Relaxed point defects in Sr5Sn2As6 (Pbam)

Each is one defect in a periodic cell, named by the atoms that it adds and removes. Nearby atoms may have rearranged, and its site needn't be the most stable one. Unless it was free, the lattice is the bulk crystal's, which may come from another functional.

One As vacancy (As35Sn12Sr30, charge +1), relaxed in r2SCAN+rVV10:
77
Lattice="-12.4707 0 0 0 0 -12.7452 0 -14.1188 0" pbc="T T T"
As -1.611 -11.316 -12.713
As -7.884 -9.815 -12.699
Sr -6.3 -7.083 -12.694
As -4.558 -4.317 -12.694
Sr -7.73 -3.652 -12.733
Sr -1.486 -3.435 -12.721
Sr -4.602 -0.971 -12.743
Sr 0 -0.001 -12.742
As -10.331 -13.014 -10.623
As -5.263 -12.681 -10.621
Sn -2.662 -12.636 -10.621
Sn -9.216 -8.591 -10.621
As -4.096 -8.188 -10.619
As -8.505 -6.014 -10.622
As -0.826 -5.765 -10.62
Sn -3.495 -5.655 -10.622
Sn -9.784 -1.468 -10.621
As -7.184 -1.445 -10.62
As -2.11 -1.094 -10.619
Sr -7.815 -13.154 -8.495
As -1.614 -11.317 -8.527
Sr -10.903 -10.774 -8.471
Sr -4.746 -10.483 -8.494
As -7.882 -9.812 -8.544
Sr -6.302 -7.08 -8.549
As -4.558 -4.316 -8.549
Sr -7.731 -3.652 -8.51
Sr -1.487 -3.433 -8.519
As -10.822 -2.74 -8.49
Sr -4.604 -0.969 -8.497
Sr 0 -0.001 -8.5
Sr -1.738 -8.022 -8.376
Sr -10.844 -5.977 -8.407
As -11.519 -8.519 -6.463
As -10.337 -13.014 -6.37
As -5.254 -12.672 -6.375
Sn -2.649 -12.621 -6.378
Sn -8.89 -8.543 -6.41
As -4.163 -8.141 -6.364
As -8.357 -5.957 -6.369
Sn -3.59 -5.571 -6.374
As -0.974 -5.6 -6.361
Sn -9.785 -1.468 -6.367
As -7.18 -1.452 -6.378
As -2.107 -1.081 -6.379
Sr -12.462 -14.106 -4.249
Sr -7.84 -13.143 -4.25
As -1.634 -11.326 -4.249
Sr -10.973 -10.683 -4.249
Sr -4.739 -10.468 -4.246
As -7.908 -9.815 -4.248
Sr -1.644 -8.005 -4.246
Sr -6.26 -7.054 -4.249
Sr -10.853 -6.109 -4.249
As -4.605 -4.272 -4.25
Sr -7.747 -3.637 -4.249
Sr -1.51 -3.396 -4.248
As -10.827 -2.763 -4.248
Sr -4.615 -0.957 -4.248
As -10.335 -13.014 -2.131
As -5.25 -12.677 -2.122
Sn -2.645 -12.622 -2.119
Sn -8.894 -8.545 -2.085
As -4.162 -8.139 -2.13
As -8.356 -5.961 -2.128
Sn -3.591 -5.57 -2.126
As -0.977 -5.598 -2.136
Sn -9.781 -1.468 -2.13
As -7.177 -1.454 -2.119
As -2.106 -1.082 -2.114
As -11.525 -8.521 -2.031
Sr -1.739 -8.022 -0.114
Sr -10.846 -5.977 -0.093
Sr -7.811 -13.154 -0.004
Sr -10.904 -10.777 -0.026
Sr -4.746 -10.483 -0.001
As -10.821 -2.74 -0.007

One As vacancy (As35Sn12Sr30, charge -1), relaxed in r2SCAN+rVV10:
77
Lattice="-12.4707 0 0 0 0 -12.7452 0 -14.1188 0" pbc="T T T"
As -7.863 -9.826 -12.743
Sr -1.627 -8.033 -12.74
Sr -1.567 -3.379 -12.743
Sn -9.935 -1.607 -10.78
As -10.319 -13.007 -10.617
As -5.264 -12.652 -10.623
Sn -2.66 -12.64 -10.626
As -11.51 -8.5 -10.613
Sn -8.901 -8.536 -10.617
As -4.107 -8.146 -10.621
As -8.374 -5.948 -10.64
Sn -3.557 -5.572 -10.618
As -0.942 -5.578 -10.645
As -7.216 -1.447 -10.626
As -2.097 -1.093 -10.634
Sr -7.91 -13.23 -8.537
As -1.629 -11.353 -8.496
Sr -10.95 -10.723 -8.496
Sr -4.723 -10.482 -8.493
As -7.867 -9.826 -8.498
Sr -1.598 -8.024 -8.49
Sr -6.242 -7.042 -8.497
Sr -10.848 -6.054 -8.488
As -4.593 -4.284 -8.498
Sr -7.773 -3.602 -8.52
Sr -1.48 -3.399 -8.483
As -10.823 -2.762 -8.478
Sr -4.64 -0.962 -8.51
Sr -12.415 -0.013 -8.508
As -10.337 -13.034 -6.375
As -5.277 -12.663 -6.376
Sn -2.67 -12.653 -6.375
As -11.506 -8.482 -6.373
Sn -8.899 -8.525 -6.373
As -4.12 -8.155 -6.374
As -8.338 -5.956 -6.374
Sn -3.565 -5.582 -6.372
As -0.965 -5.626 -6.373
Sn -9.825 -1.521 -6.375
As -7.193 -1.464 -6.375
As -2.118 -1.094 -6.371
As -1.629 -11.352 -4.256
Sr -10.951 -10.721 -4.251
Sr -4.722 -10.482 -4.256
Sr -10.848 -6.057 -4.266
Sr -1.48 -3.398 -4.263
As -10.817 -2.763 -4.263
Sr -7.909 -13.227 -4.218
As -7.867 -9.826 -4.248
Sr -1.599 -8.024 -4.245
Sr -6.24 -7.044 -4.249
As -4.592 -4.28 -4.247
Sr -7.767 -3.606 -4.234
Sr -4.64 -0.96 -4.233
Sr -12.415 -0.011 -4.24
As -10.319 -13.01 -2.138
As -5.259 -12.653 -2.128
Sn -2.655 -12.642 -2.124
As -11.512 -8.506 -2.131
Sn -8.901 -8.538 -2.125
As -4.105 -8.145 -2.125
As -8.376 -5.949 -2.109
Sn -3.554 -5.571 -2.132
As -0.938 -5.572 -2.101
As -7.205 -1.453 -2.126
As -2.09 -1.096 -2.11
Sn -9.924 -1.608 -1.963
Sr -7.906 -13.194 -0.007
As -1.607 -11.36 -0.002
Sr -10.938 -10.715 -0.001
Sr -4.718 -10.481 -0.002
Sr -6.244 -7.052 -0.001
Sr -10.877 -6.206 -0.003
As -4.597 -4.278 -0.002
Sr -7.772 -3.59 -0.006
Sr -4.681 -0.934 -0.001
Sr -12.385 0.001 -0.001

One Sr vacancy (As36Sn12Sr29, charge -2), relaxed in r2SCAN+rVV10:
77
Lattice="-12.4707 0 0 0 0 -12.7452 0 -14.1188 0" pbc="T T T"
Sr -12.364 -13.936 -12.742
As -7.823 -9.806 -12.742
Sr -1.479 -8.137 -12.739
As -10.829 -2.748 -12.743
Sn -2.694 -12.643 -10.651
Sn -8.969 -8.574 -10.689
As -10.328 -13.062 -10.587
As -5.306 -12.66 -10.625
As -11.553 -8.305 -10.611
As -4.086 -8.15 -10.621
As -8.335 -5.98 -10.624
Sn -3.556 -5.575 -10.637
As -0.949 -5.645 -10.621
Sn -9.796 -1.481 -10.594
As -7.182 -1.47 -10.613
As -2.122 -1.09 -10.634
Sr -10.986 -10.672 -8.641
Sr -7.869 -13.163 -8.498
As -1.648 -11.357 -8.514
Sr -4.731 -10.476 -8.507
As -7.888 -9.851 -8.527
Sr -1.59 -8.027 -8.492
Sr -6.254 -7.085 -8.52
Sr -10.829 -6.111 -8.47
As -4.602 -4.299 -8.49
Sr -7.742 -3.674 -8.5
Sr -1.515 -3.427 -8.512
As -10.83 -2.803 -8.47
Sr -4.624 -0.962 -8.508
Sr -12.465 -0.009 -8.505
As -10.37 -12.997 -6.378
As -5.271 -12.662 -6.374
Sn -2.667 -12.646 -6.38
As -11.512 -8.592 -6.37
Sn -8.909 -8.6 -6.375
As -4.12 -8.17 -6.376
As -8.335 -6.009 -6.37
Sn -3.58 -5.596 -6.372
As -0.971 -5.606 -6.375
Sn -9.811 -1.458 -6.368
As -7.203 -1.473 -6.375
As -2.13 -1.107 -6.369
Sr -7.874 -13.165 -4.25
Sr -10.834 -6.109 -4.283
As -4.605 -4.297 -4.257
As -10.834 -2.805 -4.268
As -1.65 -11.361 -4.241
Sr -4.732 -10.472 -4.244
As -7.891 -9.848 -4.219
Sr -1.592 -8.024 -4.241
Sr -6.249 -7.087 -4.225
Sr -7.745 -3.667 -4.247
Sr -1.517 -3.43 -4.233
Sr -4.627 -0.965 -4.236
Sr -12.459 -0.01 -4.24
Sr -10.987 -10.678 -4.104
As -10.329 -13.062 -2.157
Sn -9.796 -1.481 -2.151
As -5.301 -12.66 -2.131
Sn -2.69 -12.642 -2.097
Sn -8.968 -8.576 -2.05
As -11.551 -8.306 -2.137
As -4.086 -8.15 -2.125
As -8.334 -5.981 -2.126
Sn -3.556 -5.576 -2.115
As -0.95 -5.641 -2.122
As -7.184 -1.466 -2.129
As -2.12 -1.091 -2.108
Sr -7.997 -13.037 0.001
As -1.631 -11.354 0
Sr -4.721 -10.459 -0.004
Sr -6.235 -7.061 -0.001
Sr -10.844 -6.033 -0.006
As -4.6 -4.275 -0.004
Sr -7.747 -3.652 -0.002
Sr -1.493 -3.392 0.001
Sr -4.677 -0.948 0

One Sn vacancy (As36Sn11Sr30, charge -4), relaxed in r2SCAN+rVV10:
77
Lattice="-12.4707 0 0 0 0 -12.7452 0 -14.1188 0" pbc="T T T"
Sr -10.959 -10.675 -12.706
As -10.82 -2.769 -12.718
Sr -4.631 -0.941 -12.684
Sr -8.027 -13.387 -12.591
Sr -7.819 -3.519 -12.635
Sr -12.281 -0.028 -12.621
As -10.341 -12.78 -10.624
Sn -2.668 -12.621 -10.628
As -5.268 -12.54 -10.624
Sn -8.908 -8.55 -10.621
As -11.524 -8.329 -10.622
As -4.112 -8.133 -10.622
As -8.33 -5.986 -10.625
As -0.972 -5.625 -10.623
Sn -3.58 -5.532 -10.626
As -6.835 -1.555 -10.622
As -2.089 -1.066 -10.62
Sr -8.032 -13.386 -8.659
Sr -7.819 -3.519 -8.615
Sr -4.631 -0.938 -8.56
Sr -12.281 -0.029 -8.626
As -1.634 -11.345 -8.48
Sr -10.96 -10.676 -8.54
Sr -4.736 -10.474 -8.474
As -7.869 -9.845 -8.486
Sr -1.605 -8.018 -8.493
Sr -6.245 -7.033 -8.501
Sr -10.839 -5.977 -8.473
As -4.619 -4.264 -8.489
Sr -1.434 -3.385 -8.476
As -10.821 -2.767 -8.522
As -10.353 -13.052 -6.365
As -5.281 -12.682 -6.376
Sn -2.667 -12.66 -6.383
As -11.504 -8.459 -6.36
Sn -8.891 -8.535 -6.381
As -4.131 -8.172 -6.366
As -8.333 -5.962 -6.374
Sn -3.592 -5.582 -6.387
As -0.994 -5.645 -6.359
Sn -9.893 -1.59 -6.419
As -7.242 -1.477 -6.361
As -2.101 -1.093 -6.378
Sr -7.921 -13.236 -4.253
As -1.634 -11.357 -4.252
Sr -10.96 -10.72 -4.252
Sr -4.733 -10.51 -4.251
As -7.879 -9.851 -4.25
Sr -6.243 -7.072 -4.25
Sr -10.859 -6.079 -4.254
As -4.622 -4.297 -4.253
Sr -7.779 -3.632 -4.251
Sr -1.521 -3.414 -4.254
Sr -12.444 -0.021 -4.252
Sr -1.627 -8.026 -4.246
As -10.861 -2.8 -4.247
Sr -4.652 -0.969 -4.246
As -10.355 -13.054 -2.139
As -5.277 -12.678 -2.128
Sn -2.666 -12.662 -2.118
As -11.507 -8.462 -2.14
Sn -8.892 -8.534 -2.118
As -4.128 -8.17 -2.134
As -8.333 -5.961 -2.126
Sn -3.59 -5.58 -2.12
As -0.992 -5.633 -2.147
Sn -9.894 -1.591 -2.078
As -7.24 -1.476 -2.14
As -2.102 -1.096 -2.121
As -1.63 -11.343 -0.027
Sr -4.734 -10.473 -0.027
As -7.87 -9.845 -0.015
Sr -1.603 -8.015 0.001
Sr -6.242 -7.033 0
Sr -10.841 -5.978 -0.032
As -4.617 -4.263 -0.016
Sr -1.433 -3.383 -0.023

One Sn vacancy (As36Sn11Sr30, charge -2), loosely relaxed in r2SCAN+rVV10:
77
Lattice="-12.4707 0 0 0 0 -12.7452 0 -14.1188 0" pbc="T T T"
Sr -8.108 -13.24 -12.709
As -1.721 -11.399 -12.697
Sr -11.009 -10.647 -12.695
Sr -1.609 -8.034 -12.741
Sr -6.246 -7.04 -12.744
Sr -7.749 -3.486 -12.667
As -10.73 -2.746 -12.659
Sr -12.272 -0.04 -12.613
As -5.512 -12.852 -10.626
As -10.362 -12.758 -10.625
Sn -2.718 -12.786 -10.625
Sn -8.904 -8.515 -10.622
As -11.512 -8.281 -10.621
As -4.119 -8.174 -10.626
As -8.316 -5.925 -10.624
As -0.969 -5.67 -10.624
Sn -3.567 -5.561 -10.623
As -2.143 -1.17 -10.618
As -6.628 -0.999 -10.622
As -1.723 -11.4 -8.551
Sr -11.009 -10.651 -8.55
Sr -7.753 -3.483 -8.592
As -10.738 -2.748 -8.584
Sr -12.271 -0.042 -8.631
Sr -8.115 -13.245 -8.543
Sr -4.796 -10.523 -8.483
As -7.894 -9.819 -8.484
Sr -1.613 -8.034 -8.495
Sr -6.246 -7.04 -8.504
Sr -10.82 -5.973 -8.47
As -4.593 -4.293 -8.485
Sr -1.378 -3.423 -8.467
Sr -4.547 -1.037 -8.334
As -10.393 -13.04 -6.353
As -5.273 -12.684 -6.366
Sn -2.659 -12.669 -6.372
Sn -8.903 -8.513 -6.377
As -11.514 -8.448 -6.364
As -4.136 -8.19 -6.383
As -8.327 -5.934 -6.387
As -0.994 -5.666 -6.357
Sn -3.587 -5.601 -6.372
Sn -9.896 -1.577 -6.43
As -7.239 -1.467 -6.359
As -2.063 -1.105 -6.363
Sr -7.933 -13.224 -4.256
As -1.63 -11.355 -4.25
Sr -10.962 -10.703 -4.252
Sr -4.731 -10.498 -4.251
As -7.882 -9.832 -4.251
Sr -6.248 -7.066 -4.25
Sr -10.853 -6.069 -4.253
As -4.619 -4.301 -4.252
Sr -7.775 -3.638 -4.25
Sr -1.508 -3.428 -4.252
As -10.848 -2.793 -4.25
Sr -12.439 -0.019 -4.252
Sr -1.619 -8.047 -4.244
Sr -4.639 -0.969 -4.248
As -10.394 -13.04 -2.15
As -5.271 -12.68 -2.139
Sn -2.659 -12.67 -2.128
Sn -8.904 -8.515 -2.123
As -11.518 -8.448 -2.138
As -4.131 -8.191 -2.118
As -8.328 -5.938 -2.116
As -0.991 -5.657 -2.143
Sn -3.585 -5.601 -2.133
Sn -9.896 -1.578 -2.073
As -7.238 -1.459 -2.145
As -2.058 -1.107 -2.135
Sr -4.543 -1.031 -0.164
Sr -4.793 -10.522 -0.016
As -7.894 -9.822 -0.016
Sr -10.82 -5.974 -0.033
As -4.589 -4.295 -0.018
Sr -1.378 -3.417 -0.03

One Sn vacancy (As36Sn11Sr30, charge -3, atomic moments summing to 0.5 μB), loosely relaxed in r2SCAN+rVV10:
77
Lattice="-12.4707 0 0 0 0 -12.7452 0 -14.1188 0" pbc="T T T"
Sr -8.085 -13.289 -12.656
Sr -10.994 -10.656 -12.699
Sr -4.771 -10.536 -12.734
As -10.768 -2.749 -12.684
Sr -7.772 -3.477 -12.631
Sr -12.282 -0.021 -12.613
As -10.365 -12.755 -10.623
As -5.424 -12.844 -10.627
Sn -2.721 -12.69 -10.622
Sn -8.906 -8.532 -10.62
As -11.517 -8.29 -10.623
As -4.116 -8.161 -10.623
As -8.316 -5.953 -10.624
As -0.964 -5.657 -10.623
Sn -3.565 -5.556 -10.625
As -6.77 -1.24 -10.622
As -2.117 -1.105 -10.621
Sr -8.087 -13.291 -8.595
Sr -7.774 -3.475 -8.624
As -10.772 -2.749 -8.559
Sr -12.286 -0.023 -8.633
As -1.673 -11.366 -8.502
Sr -10.993 -10.655 -8.547
Sr -4.773 -10.54 -8.513
As -7.881 -9.833 -8.484
Sr -1.612 -8.034 -8.49
Sr -6.245 -7.039 -8.499
Sr -10.82 -5.968 -8.471
As -4.598 -4.286 -8.487
Sr -1.397 -3.4 -8.48
Sr -4.583 -1 -8.426
As -10.375 -13.043 -6.358
As -5.276 -12.685 -6.366
Sn -2.662 -12.658 -6.38
Sn -8.892 -8.516 -6.383
As -11.504 -8.445 -6.359
As -4.135 -8.191 -6.381
As -8.324 -5.941 -6.379
As -0.995 -5.654 -6.361
Sn -3.59 -5.602 -6.38
Sn -9.895 -1.581 -6.424
As -7.239 -1.47 -6.362
As -2.082 -1.098 -6.37
Sr -7.929 -13.23 -4.253
As -1.63 -11.359 -4.254
Sr -10.959 -10.712 -4.252
Sr -4.731 -10.504 -4.251
As -7.88 -9.835 -4.251
Sr -10.853 -6.068 -4.253
As -4.616 -4.302 -4.252
Sr -7.775 -3.631 -4.25
Sr -1.512 -3.419 -4.253
Sr -12.436 -0.023 -4.251
Sr -1.621 -8.038 -4.245
Sr -6.241 -7.068 -4.25
As -10.854 -2.797 -4.249
Sr -4.642 -0.967 -4.246
As -10.376 -13.045 -2.146
As -5.271 -12.681 -2.136
Sn -2.659 -12.659 -2.124
Sn -8.891 -8.517 -2.118
As -11.505 -8.448 -2.14
As -4.13 -8.19 -2.12
As -8.325 -5.942 -2.121
Sn -3.586 -5.601 -2.126
As -0.991 -5.644 -2.142
Sn -9.895 -1.582 -2.077
As -7.239 -1.466 -2.141
As -2.08 -1.101 -2.126
Sr -4.584 -1.003 -0.072
As -1.673 -11.369 -0.001
As -7.883 -9.834 -0.013
Sr -1.611 -8.032 -0.002
Sr -6.243 -7.04 -0.004
Sr -10.821 -5.967 -0.033
As -4.594 -4.288 -0.018
Sr -1.397 -3.399 -0.019

One Sn vacancy (As36Sn11Sr30, charge -1, atomic moments summing to 0.5 μB), relaxed in r2SCAN+rVV10:
77
Lattice="-12.4707 0 0 0 0 -12.7452 0 -14.1188 0" pbc="T T T"
As -1.719 -11.399 -12.691
Sr -7.756 -3.484 -12.661
Sr -12.352 -0.031 -12.675
As -10.735 -2.684 -12.639
As -10.324 -12.829 -10.63
As -5.52 -12.837 -10.625
Sn -2.724 -12.809 -10.626
Sn -8.916 -8.52 -10.625
As -11.521 -8.411 -10.62
As -4.134 -8.18 -10.626
As -8.339 -5.931 -10.621
As -0.953 -5.668 -10.626
Sn -3.555 -5.579 -10.619
As -2.121 -1.186 -10.621
As -6.635 -0.95 -10.624
As -1.722 -11.402 -8.559
Sr -7.757 -3.481 -8.595
As -10.744 -2.701 -8.586
Sr -12.344 -0.04 -8.581
Sr -8.023 -13.221 -8.474
Sr -11.004 -10.675 -8.492
Sr -4.79 -10.513 -8.48
As -7.902 -9.823 -8.495
Sr -1.63 -8.033 -8.495
Sr -6.248 -7.031 -8.495
Sr -10.819 -5.978 -8.471
As -4.588 -4.291 -8.494
Sr -1.386 -3.441 -8.471
Sr -4.535 -1.029 -8.349
As -10.382 -13.042 -6.358
As -5.277 -12.684 -6.372
Sn -2.668 -12.661 -6.37
As -11.518 -8.461 -6.374
Sn -8.905 -8.51 -6.375
As -4.144 -8.186 -6.376
As -8.335 -5.936 -6.382
As -0.987 -5.667 -6.363
Sn -3.584 -5.604 -6.377
Sn -9.887 -1.577 -6.413
As -7.231 -1.469 -6.364
As -2.065 -1.101 -6.366
Sr -7.917 -13.216 -4.255
As -1.63 -11.351 -4.253
Sr -10.959 -10.698 -4.253
Sr -4.732 -10.501 -4.251
Sr -10.859 -6.071 -4.253
As -4.615 -4.302 -4.251
Sr -1.51 -3.431 -4.254
Sr -12.442 -0.014 -4.253
As -7.882 -9.827 -4.249
Sr -1.624 -8.041 -4.246
Sr -6.25 -7.063 -4.25
Sr -7.775 -3.638 -4.249
As -10.851 -2.788 -4.242
Sr -4.645 -0.965 -4.248
As -10.382 -13.035 -2.149
As -5.276 -12.681 -2.133
Sn -2.668 -12.658 -2.134
As -11.521 -8.456 -2.131
Sn -8.907 -8.51 -2.122
As -4.139 -8.186 -2.123
As -8.336 -5.936 -2.119
As -0.983 -5.654 -2.138
Sn -3.581 -5.601 -2.127
Sn -9.889 -1.568 -2.079
As -7.233 -1.461 -2.137
As -2.062 -1.099 -2.138
Sr -4.53 -1.024 -0.15
Sr -8.016 -13.213 -0.034
Sr -11.006 -10.667 -0.014
Sr -4.786 -10.512 -0.02
As -7.9 -9.826 -0.007
Sr -1.628 -8.031 0
Sr -6.252 -7.032 -0.006
Sr -10.818 -5.979 -0.026
As -4.584 -4.294 -0.003
Sr -1.385 -3.431 -0.026

One interstitial As atom (As37Sn12Sr30, charge +1), relaxed in r2SCAN+rVV10:
79
Lattice="-12.4707 0 0 0 0 -12.7452 0 -14.1188 0" pbc="T T T"
As -5.221 -12.952 -10.654
As -10.439 -13.046 -10.644
Sn -2.525 -12.569 -10.644
As -6.776 -11.172 -10.647
As -11.493 -8.507 -10.635
Sn -8.89 -8.545 -10.636
As -4.099 -8.138 -10.638
As -8.334 -5.976 -10.64
Sn -3.533 -5.586 -10.638
As -0.924 -5.606 -10.642
Sn -9.815 -1.471 -10.64
As -7.185 -1.437 -10.63
As -2.202 -1.06 -10.642
Sr -7.95 -13.198 -8.497
As -1.579 -11.324 -8.469
Sr -10.948 -10.703 -8.498
Sr -4.633 -10.437 -8.503
As -7.848 -9.861 -8.453
Sr -1.587 -8.006 -8.512
Sr -6.22 -7.066 -8.509
Sr -10.845 -6.083 -8.53
As -4.582 -4.309 -8.52
Sr -7.743 -3.649 -8.518
Sr -1.494 -3.426 -8.515
As -10.824 -2.771 -8.514
Sr -0.017 -0.009 -8.508
Sr -4.625 -1.076 -8.424
As -10.372 -13.031 -6.38
As -5.274 -12.671 -6.432
Sn -2.668 -12.664 -6.397
As -11.534 -8.454 -6.386
As -4.106 -8.159 -6.384
As -8.351 -5.941 -6.383
Sn -3.554 -5.589 -6.394
As -0.944 -5.636 -6.394
Sn -9.809 -1.481 -6.38
As -7.202 -1.455 -6.381
As -2.124 -1.118 -6.383
Sn -8.939 -8.486 -6.329
Sr -7.867 -13.156 -4.27
As -1.655 -11.363 -4.276
Sr -10.986 -10.696 -4.268
Sr -4.744 -10.483 -4.273
As -7.896 -9.818 -4.265
Sr -1.639 -8.048 -4.259
Sr -6.228 -7.062 -4.268
Sr -10.873 -6.051 -4.275
As -4.586 -4.294 -4.273
Sr -7.737 -3.639 -4.272
Sr -1.503 -3.43 -4.269
As -10.835 -2.775 -4.263
Sr -4.625 -0.964 -4.27
Sr -0.008 -0.01 -4.271
As -10.37 -13.029 -2.16
Sn -8.938 -8.49 -2.203
As -8.354 -5.945 -2.151
Sn -3.552 -5.585 -2.151
Sn -9.805 -1.481 -2.153
As -7.198 -1.468 -2.151
As -2.124 -1.113 -2.158
As -5.275 -12.657 -2.108
Sn -2.671 -12.657 -2.149
As -11.537 -8.45 -2.146
As -4.103 -8.155 -2.149
As -0.939 -5.635 -2.145
As -1.573 -11.325 -0.077
As -7.838 -9.864 -0.069
Sr -4.625 -1.07 -0.125
Sr -7.952 -13.209 -0.045
Sr -10.942 -10.702 -0.03
Sr -4.619 -10.434 -0.036
Sr -1.58 -8.005 -0.013
Sr -6.222 -7.068 -0.023
Sr -10.843 -6.084 -0.004
As -4.578 -4.313 -0.016
Sr -7.74 -3.646 -0.012
Sr -1.492 -3.422 -0.022
As -10.823 -2.774 -0.019
Sr -0.015 -0.015 -0.033

One interstitial As atom (As37Sn12Sr30, charge +3), loosely relaxed in r2SCAN+rVV10:
79
Lattice="-12.4707 0 0 0 0 -12.7452 0 -14.1188 0" pbc="T T T"
Sr -7.925 -13.139 -12.713
As -1.666 -11.41 -12.72
Sr -10.994 -10.738 -12.727
Sr -4.714 -10.464 -12.718
As -7.882 -9.838 -12.725
Sr -1.512 -8.09 -12.72
Sr -6.179 -7.09 -12.722
Sr -10.627 -6.393 -12.727
As -4.765 -4.259 -12.724
Sr -7.917 -3.714 -12.72
Sr -1.893 -3.252 -12.723
Sr -4.732 -0.901 -12.715
Sr -0.016 -0.165 -12.719
As -11.557 -3.658 -11.431
As -0.706 -5.44 -10.718
As -10.408 -13.045 -10.608
As -5.35 -12.655 -10.584
Sn -2.708 -12.653 -10.588
As -11.523 -8.57 -10.567
Sn -8.877 -8.568 -10.568
As -3.881 -8.05 -10.593
As -8.237 -6.022 -10.579
Sn -3.576 -5.449 -10.615
As -7.233 -1.421 -10.637
As -2.185 -1.079 -10.563
Sn -9.82 -1.445 -10.404
As -1.642 -11.348 -8.49
Sr -4.695 -10.445 -8.463
As -7.84 -9.834 -8.472
Sr -6.158 -7.057 -8.459
Sr -10.742 -6.053 -8.485
Sr -7.699 -3.649 -8.458
Sr -0.01 -14.097 -8.443
Sr -7.824 -13.116 -8.439
Sr -10.94 -10.706 -8.435
Sr -1.526 -8.081 -8.384
As -4.549 -4.251 -8.443
Sr -1.465 -3.365 -8.436
Sr -4.596 -0.953 -8.414
As -10.784 -2.751 -8.323
As -10.317 -12.992 -6.351
Sn -2.67 -12.61 -6.352
As -11.449 -8.462 -6.353
As -0.898 -5.6 -6.352
As -5.266 -12.593 -6.344
Sn -8.843 -8.512 -6.347
As -4.052 -8.154 -6.349
As -8.269 -5.955 -6.347
Sn -3.503 -5.584 -6.349
Sn -9.708 -1.41 -6.341
As -7.112 -1.444 -6.345
As -2.12 -1.069 -6.345
As -10.787 -2.755 -4.358
Sr -10.946 -10.712 -4.265
Sr -1.525 -8.073 -4.307
As -4.549 -4.25 -4.257
Sr -1.467 -3.371 -4.265
Sr -4.592 -0.95 -4.284
Sr -0.006 -14.099 -4.25
Sr -7.83 -13.113 -4.25
As -1.647 -11.35 -4.204
Sr -4.697 -10.441 -4.225
As -7.84 -9.836 -4.229
Sr -6.156 -7.058 -4.24
Sr -10.734 -6.047 -4.226
Sr -7.694 -3.637 -4.23
Sn -9.818 -1.445 -2.283
As -10.408 -13.042 -2.088
As -5.359 -12.662 -2.106
Sn -2.712 -12.649 -2.105
As -11.52 -8.564 -2.139
Sn -8.872 -8.565 -2.137
As -3.886 -8.05 -2.104
As -8.234 -6.018 -2.119
Sn -3.573 -5.448 -2.087
As -2.182 -1.072 -2.135
As -0.711 -5.44 -1.982
As -7.233 -1.405 -2.043
As -11.559 -3.644 -1.265

One interstitial As atom (As37Sn12Sr30, charge -1), loosely relaxed in r2SCAN+rVV10:
79
Lattice="-12.4707 0 0 0 0 -12.7452 0 -14.1188 0" pbc="T T T"
Sr -7.852 -13.15 -12.713
As -1.618 -11.355 -12.727
Sr -10.938 -10.676 -12.706
Sr -4.716 -10.458 -12.734
As -7.855 -9.821 -12.709
Sr -6.228 -7.045 -12.701
Sr -10.773 -6.1 -12.724
As -4.663 -4.237 -12.674
Sr -7.778 -3.607 -12.685
As -10.852 -2.767 -12.659
Sr -4.627 -0.928 -12.702
Sr -12.425 0 -12.692
Sr -1.606 -8.112 -12.612
As -10.297 -12.916 -10.573
As -5.246 -12.605 -10.596
Sn -2.647 -12.625 -10.596
As -11.489 -8.455 -10.576
Sn -8.878 -8.52 -10.582
As -4.106 -8.134 -10.585
As -8.324 -5.95 -10.576
Sn -3.552 -5.556 -10.597
As -0.944 -5.601 -10.621
Sn -9.728 -1.386 -10.59
As -7.103 -1.421 -10.566
As -2.096 -1.076 -10.593
Sr -12.414 -14.08 -8.471
Sr -7.822 -13.128 -8.472
As -1.609 -11.32 -8.475
Sr -10.931 -10.656 -8.471
Sr -4.692 -10.438 -8.473
As -7.836 -9.805 -8.467
Sr -1.581 -7.985 -8.471
Sr -6.21 -7.026 -8.472
Sr -10.826 -6.033 -8.47
As -4.563 -4.257 -8.472
Sr -7.715 -3.598 -8.472
Sr -1.455 -3.383 -8.477
As -10.758 -2.68 -8.464
Sr -4.593 -0.923 -8.47
As -10.286 -12.92 -6.368
Sn -2.646 -12.625 -6.355
As -11.487 -8.469 -6.352
Sn -8.877 -8.52 -6.352
As -4.104 -8.133 -6.364
As -8.326 -5.949 -6.361
Sn -3.55 -5.556 -6.352
As -7.094 -1.438 -6.37
As -5.246 -12.605 -6.347
As -0.943 -5.595 -6.338
Sn -9.717 -1.389 -6.338
As -2.093 -1.078 -6.347
Sr -1.61 -8.111 -4.334
As -4.664 -4.233 -4.28
As -10.851 -2.769 -4.278
Sr -7.85 -13.156 -4.226
As -1.621 -11.359 -4.22
Sr -10.934 -10.684 -4.227
Sr -4.719 -10.448 -4.212
As -7.855 -9.818 -4.224
Sr -6.221 -7.047 -4.242
Sr -10.783 -6.1 -4.218
Sr -7.78 -3.603 -4.248
Sr -1.54 -3.432 -4.192
Sr -4.623 -0.933 -4.24
Sr -12.418 -0.002 -4.248
As -10.336 -13.017 -2.094
As -5.282 -12.654 -2.105
Sn -2.673 -12.639 -2.098
As -11.492 -8.509 -2.094
Sn -8.871 -8.519 -2.092
As -4.107 -8.128 -2.098
As -8.251 -5.973 -2.102
As -1.171 -6.036 -2.106
Sn -3.747 -5.515 -2.108
As -12.026 -4.272 -2.089
Sn -9.824 -1.488 -2.1
As -7.209 -1.45 -2.092
As -2.096 -1.062 -2.102
Sr -1.543 -3.419 -0.007
